Relaxed structures: P-3m1 BaMg2As2(0001) on P-3m1 SrMg2As2(0001)

1 cell of BaMg2As2(0001) on 1 of SrMg2As2(0001), with [1-210] along [11-20]; the film is strained by −1.5% and −1.5% in the plane and +1.0% along its normal. The learned potential PET-MAD placed the film on the substrate, for up to three pairs of terminations. DFT then relaxed up to 6 Å on each side of the interface, with the rest of the substrate held and the rest of the film rigid, and the same atoms of each slab alone.

The interface (12 As, 3 Ba, 12 Mg and 3 Sr atoms), relaxed in r2SCAN+rVV10:
30
Lattice="4.402 0 0 -2.201 3.8122 0 0 0 57.6" pbc="T T F"
Mg 2.197 1.274 7.149
As -0.003 2.544 7.735
Sr 0.001 0.004 9.746
As 2.201 1.271 11.665
Mg 0 2.542 12.472
Mg 2.201 1.271 14.37
As 0 2.542 15.177
Sr 0 0 17.115
As 2.201 1.271 19.054
Mg 0 2.542 19.86
Mg 2.201 1.271 21.759
As -0.003 2.539 22.563
Sr 2.191 3.81 24.484
As 2.182 1.26 26.406
Mg -0.019 2.532 27.211
Mg 2.179 1.257 29.111
As -0.024 2.527 29.911
Ba 2.172 3.799 32.047
As 2.163 1.253 34.181
Mg -0.038 2.523 34.985
Mg 2.163 1.253 36.89
As -0.038 2.524 37.693
Ba 2.163 3.795 39.839
As 2.163 1.253 41.984
Mg -0.038 2.523 42.788
Mg 2.163 1.253 44.693
As -0.038 2.524 45.496
Ba 2.16 3.798 47.627
As 2.161 1.25 49.843
Mg -0.041 2.52 50.451

The strained slab of P-3m1 BaMg2As2(0001) alone (6 As, 3 Ba and 6 Mg atoms), relaxed in r2SCAN+rVV10:
15
Lattice="4.402 0 0 -2.201 3.8122 0 0 0 34.56" pbc="T T F"
Mg 2.155 1.257 6.667
As -0.046 2.525 7.281
Ba 2.157 3.801 9.495
As 2.163 1.253 11.624
Mg -0.038 2.523 12.427
Mg 2.163 1.253 14.332
As -0.038 2.524 15.136
Ba 2.163 3.795 17.281
As 2.163 1.253 19.427
Mg -0.038 2.523 20.23
Mg 2.163 1.253 22.135
As -0.038 2.524 22.939
Ba 2.16 3.798 25.07
As 2.161 1.25 27.285
Mg -0.041 2.52 27.893
